Relaxed structures: R-3m B13C2(0001) on P4mm BaTiO3(100)

3 cells of B13C2(0001) on 5 of BaTiO3(100), with [11-20] along [011]; the film is strained by +0.5% and −3.5% in the plane and +0.8% along its normal. The learned potential PET-MAD placed the film on the substrate, for up to three pairs of terminations. DFT then relaxed up to 6 Å on each side of the interface, with the rest of the substrate held and the rest of the film rigid, and the same atoms of each slab alone.

The interface (117 B, 25 Ba, 18 C, 75 O and 25 Ti atoms), relaxed in r2SCAN+rVV10:
260
Lattice="3.9762 4.0379 0 -11.9285 8.0758 0 0 0 44.8" pbc="T T F"
Ba 0.01 0.02 7.133
O -1.995 1.968 7.088
Ba -3.966 4.058 7.133
Ba 0.01 4.058 7.133
O -5.971 6.006 7.088
O -1.995 6.006 7.088
Ba -7.943 8.096 7.133
Ba -3.966 8.096 7.133
O -9.947 10.044 7.088
O -5.971 10.044 7.088
O -0.008 1.98 8.998
Ti -1.972 2.074 8.981
Ti 2.004 2.074 8.981
O -1.99 3.969 8.991
O 1.986 3.969 8.991
O -7.961 6.018 8.998
O -3.985 6.017 8.998
O -0.009 6.017 8.998
Ti -5.949 6.112 8.981
Ti -1.972 6.112 8.981
O -9.942 8.007 8.991
O -5.966 8.007 8.991
O -1.99 8.007 8.991
O -7.961 10.056 8.998
Ti -5.949 10.15 8.981
Ba 0.004 0.014 11.038
O -1.99 1.972 11.028
Ba -3.973 4.052 11.038
Ba 0.004 4.052 11.038
O -5.966 6.01 11.028
O -1.99 6.01 11.028
Ba -7.949 8.089 11.038
Ba -3.973 8.089 11.038
O -9.943 10.048 11.028
O -5.966 10.048 11.028
O 0 1.974 12.998
Ti -1.988 2.087 12.998
Ti 1.988 2.087 12.998
O -1.988 3.953 12.998
O 1.988 3.953 12.998
O -7.952 6.012 12.998
O -3.976 6.012 12.998
O 0 6.012 12.998
Ti -5.964 6.125 12.998
Ti -1.988 6.125 12.998
O -9.94 7.991 12.998
O -5.964 7.991 12.998
O -1.988 7.991 12.998
O -7.952 10.05 12.998
Ti -5.964 10.163 12.998
Ba 0 0.013 14.987
O -1.988 1.974 14.987
Ba -3.976 4.051 14.987
Ba 0 4.051 14.987
O -5.964 6.012 14.987
O -1.988 6.012 14.987
Ba -7.952 8.088 14.987
Ba -3.976 8.088 14.987
O -9.94 10.05 14.987
O -5.964 10.05 14.987
O 0 1.974 16.975
Ti -1.988 2.087 16.975
Ti 1.988 2.087 16.975
O -1.988 3.953 16.975
O 1.988 3.953 16.975
O -7.952 6.012 16.975
O -3.976 6.012 16.975
O 0 6.012 16.975
Ti -5.964 6.125 16.975
Ti -1.988 6.125 16.975
O -9.94 7.991 16.975
O -5.964 7.991 16.975
O -1.988 7.991 16.975
O -7.952 10.05 16.975
Ti -5.964 10.163 16.975
Ba 0 0.013 18.963
O -1.988 1.974 18.963
Ba -3.976 4.051 18.963
Ba 0 4.051 18.963
O -5.964 6.012 18.963
O -1.988 6.012 18.963
Ba -7.952 8.088 18.963
Ba -3.976 8.088 18.963
O -9.94 10.05 18.963
O -5.964 10.05 18.963
Ti -2.008 2.016 20.917
Ti 1.979 2.026 20.913
O -2.034 4.028 20.916
O -0.049 6.035 20.949
Ti -5.957 6.075 20.893
Ti -2.016 6.052 20.854
O -9.906 7.991 20.935
Ti -5.969 10.124 20.878
O 0.008 2 20.951
O 1.992 3.987 20.959
O -7.918 6.044 21.029
O -3.978 6.043 20.972
O -5.947 8.024 21.004
O -1.988 8.034 20.988
O -7.89 10.05 20.955
Ba -0.097 4.044 22.786
Ba -7.911 12.051 22.842
O -2.082 2.07 22.875
Ba -4.005 3.993 22.912
Ba -3.964 8.127 22.9
O -9.848 9.933 22.871
Ba -7.892 8.098 23.027
O -2.07 5.941 23.186
O -5.818 6.013 23.178
O -5.956 10.137 23.241
O 1.806 4.053 24.511
O -0.013 1.873 24.709
Ti 1.789 2.22 24.719
Ti -1.871 1.849 24.794
O -1.775 3.929 25.002
Ti -1.928 5.905 25.043
O -0.026 6.322 25.006
O -2.299 7.817 24.994
Ti -5.878 6.047 25.051
O -7.784 6.081 25.065
O -5.542 7.962 25.052
O -8.022 10.578 25.063
Ti -5.896 10.247 25.163
O -9.657 8.209 25.29
O -3.994 5.44 25.552
B -3.527 2.682 26.321
B -2.713 7.89 26.336
B -2.14 3.755 26.42
B -7.606 5.372 26.418
B -5.027 8.328 26.382
B -8.717 10.575 26.394
B -9.646 8.938 26.56
B -3.851 4.67 26.745
B -2.246 1.837 26.982
B -7.96 9.252 27.025
B 1.979 3.914 27.175
B -6.224 9.339 27.259
B -1.617 4.899 27.641
B -2.078 6.715 27.635
B -0.315 6.135 27.731
B -7.004 6.306 27.706
B -5.714 7.557 27.748
B -10.953 8.831 27.694
B -0.825 1.265 27.785
B -8.277 11.634 27.766
B -7.464 7.964 27.867
C -4.402 4.935 28.191
C 0.918 3.609 28.311
C -5.818 10.312 28.443
B -5.477 6.034 28.648
B 0.442 2.137 28.716
B -4.856 3.485 28.732
B -0.169 4.685 28.695
B -2.954 5.46 28.687
B -8.33 6.741 28.824
B -10.812 7.397 28.789
B 2.342 4.074 28.911
B -6.215 8.849 28.971
B -1.797 4.293 29.335
B -2.498 7.061 29.346
B -1.163 1.699 29.449
B -7.094 5.612 29.353
B 0.238 6.335 29.388
B -5.055 7.628 29.398
B -10.387 9.024 29.376
B -8.409 11.009 29.45
B -7.849 8.353 29.508
C -2.26 2.804 29.692
C -3.576 8.156 29.679
C -8.905 9.511 29.703
B -0.619 5.139 30.41
B -2.365 5.603 30.416
B -5.904 6.443 30.415
B -1.086 6.9 30.432
B 0.267 1.534 30.463
B 2.963 4.272 30.522
B -7.662 6.893 30.483
B -11.228 7.854 30.469
B -6.38 8.167 30.538
B -2.238 2.731 31.129
B -3.564 8.115 31.129
B -8.865 9.461 31.129
B 0.592 2.613 31.774
B 1.849 3.892 31.779
B -4.709 3.959 31.774
B 0.134 4.362 31.79
B -3.452 5.238 31.779
B -5.167 5.708 31.79
B -8.754 6.584 31.779
B -6.035 9.343 31.774
B -6.492 11.092 31.79
C -2.222 2.696 32.569
C -3.547 8.079 32.569
C -8.849 9.425 32.569
B 2.005 2.472 32.861
B -0.738 3.176 32.852
B -3.297 3.818 32.861
B -6.04 4.522 32.852
B 1.305 5.233 32.85
B -3.997 6.579 32.85
B -9.298 7.925 32.85
B -4.622 9.202 32.861
B -7.365 9.906 32.852
B 0.407 2.025 33.463
B -4.894 3.371 33.463
B 2.453 4.079 33.459
B -0.293 4.784 33.454
B -2.849 5.425 33.459
B -5.594 6.129 33.454
B -8.15 6.771 33.459
B -10.896 7.475 33.454
B -6.22 8.755 33.463
C -0.042 0.526 33.851
C -1.368 5.91 33.851
C -6.669 7.256 33.851
B 1.576 2.909 34.505
B -0.123 3.363 34.506
B -3.725 4.255 34.505
B 1.124 4.612 34.512
B -5.425 4.709 34.506
B -4.177 5.958 34.512
B -9.479 7.304 34.512
B -5.051 9.639 34.505
B -6.75 10.093 34.506
B -0.118 0.593 35.315
B -1.443 5.977 35.315
B -6.745 7.323 35.315
B -2.485 1.712 35.754
B -1.233 2.966 35.756
B -2.931 3.41 35.767
B -3.81 7.096 35.754
B -2.558 8.35 35.756
B -9.111 8.442 35.754
B -4.257 8.794 35.767
B -7.86 9.696 35.756
B -9.558 10.14 35.767
C 0.012 0.414 36.782
B -1.07 1.546 36.819
B -1.767 4.292 36.811
B -7.068 5.638 36.811
C -1.313 5.798 36.782
B 0.189 6.285 36.823
B -2.395 6.93 36.819
C -6.615 7.144 36.782
B -5.113 7.631 36.823
B -7.697 8.276 36.819
B -10.414 8.977 36.823
B -8.393 11.022 36.811
B 1.902 2.542 37.344
B -0.531 3.174 37.304
B -3.4 3.888 37.344
B -5.833 4.52 37.304
B 1.29 5.031 37.303
B -4.012 6.377 37.303
B -9.314 7.723 37.303
B -4.725 9.272 37.344
B -7.158 9.904 37.304
C 0.88 3.611 37.653
C -4.422 4.957 37.653
C -5.747 10.34 37.653

The strained slab of R-3m B13C2(0001) alone (117 B and 18 C atoms), relaxed in r2SCAN+rVV10:
135
Lattice="3.9762 4.0379 0 -11.9285 8.0758 0 0 0 25.6" pbc="T T F"
B -2.158 3.808 7.191
B -7.465 5.154 7.184
B -8.785 10.536 7.192
B -3.294 2.781 7.384
B -4.62 8.161 7.391
B -9.922 9.51 7.384
B -1.643 2.326 7.543
B -2.955 7.724 7.546
B -8.271 9.054 7.542
B 1.846 3.112 7.939
B -3.455 4.458 7.939
B -4.778 9.851 7.938
B -0.753 1.26 8.414
B -1.611 4.891 8.382
B -0.392 6.104 8.368
B -6.913 6.23 8.384
B -2.077 6.646 8.415
B -5.697 7.447 8.367
B -7.382 7.988 8.414
B -10.996 8.795 8.368
B -8.239 11.618 8.383
C 0.926 3.557 9.028
C -4.374 4.904 9.029
C -5.702 10.287 9.028
B -0.142 4.661 9.387
B -5.443 6.006 9.387
B -10.747 7.352 9.388
B 0.448 2.085 9.481
B -4.852 3.432 9.482
B 2.376 4.062 9.523
B -2.924 5.409 9.523
B -8.227 6.752 9.523
B -6.18 8.815 9.479
B -1.148 1.638 10.108
B -1.73 4.253 10.092
B -7.032 5.597 10.093
B 0.26 6.277 10.057
B -2.473 7.022 10.109
B -5.043 7.623 10.056
B -7.776 8.366 10.108
B -10.343 8.968 10.057
B -8.358 10.983 10.093
C -2.234 2.754 10.359
C -3.561 8.136 10.359
C -8.861 9.482 10.359
B -0.562 5.103 11.123
B -5.864 6.448 11.122
B -11.166 7.794 11.123
B 0.293 1.463 11.157
B 3.009 4.208 11.18
B -2.291 5.554 11.18
B -1.033 6.848 11.157
B -7.593 6.898 11.18
B -6.336 8.193 11.156
B -2.195 2.699 11.805
B -3.52 8.082 11.805
B -8.822 9.428 11.805
B 0.636 2.58 12.45
B -4.666 3.926 12.45
B -5.991 9.31 12.45
B 1.893 3.86 12.455
B 0.178 4.329 12.466
B -3.409 5.206 12.455
B -5.124 5.675 12.466
B -8.71 6.552 12.455
B -6.449 11.059 12.466
C -2.179 2.663 13.245
C -3.504 8.047 13.245
C -8.806 9.393 13.245
B 2.048 2.44 13.537
B -0.695 3.144 13.528
B -3.253 3.786 13.537
B -5.996 4.49 13.528
B 1.348 5.2 13.527
B -3.953 6.546 13.527
B -9.255 7.892 13.527
B -4.579 9.17 13.537
B -7.322 9.874 13.528
B 0.451 1.992 14.139
B -4.851 3.338 14.139
B 2.496 4.047 14.135
B -0.249 4.751 14.13
B -2.805 5.393 14.135
B -5.551 6.097 14.13
B -8.107 6.739 14.135
B -10.852 7.443 14.13
B -6.176 8.722 14.139
C 0.001 0.493 14.527
C -1.324 5.877 14.527
C -6.626 7.223 14.527
B 1.619 2.876 15.181
B -0.08 3.331 15.182
B -3.682 4.222 15.181
B 1.168 4.579 15.189
B -5.381 4.676 15.182
B -4.134 5.925 15.189
B -9.435 7.271 15.189
B -5.007 9.606 15.181
B -6.707 10.06 15.182
B -0.074 0.561 15.992
B -1.4 5.944 15.992
B -6.701 7.29 15.992
B -2.441 1.679 16.43
B -1.189 2.933 16.432
B -2.888 3.377 16.444
B -3.766 7.063 16.43
B -2.515 8.317 16.432
B -9.068 8.409 16.43
B -4.213 8.761 16.444
B -7.816 9.663 16.432
B -9.515 10.107 16.444
C 0.055 0.382 17.458
B -1.026 1.514 17.495
B -1.723 4.259 17.487
B -7.025 5.605 17.487
C -1.27 5.766 17.458
B 0.232 6.253 17.499
B -2.352 6.898 17.495
C -6.572 7.111 17.458
B -5.069 7.599 17.499
B -7.654 8.244 17.495
B -10.371 8.945 17.499
B -8.35 10.989 17.487
B 1.945 2.51 18.02
B -0.488 3.141 17.98
B -3.356 3.856 18.02
B -5.79 4.487 17.98
B 1.333 4.998 17.979
B -3.969 6.344 17.979
B -9.27 7.69 17.979
B -4.682 9.239 18.02
B -7.115 9.871 17.98
C 0.923 3.578 18.329
C -4.378 4.924 18.329
C -5.704 10.308 18.329
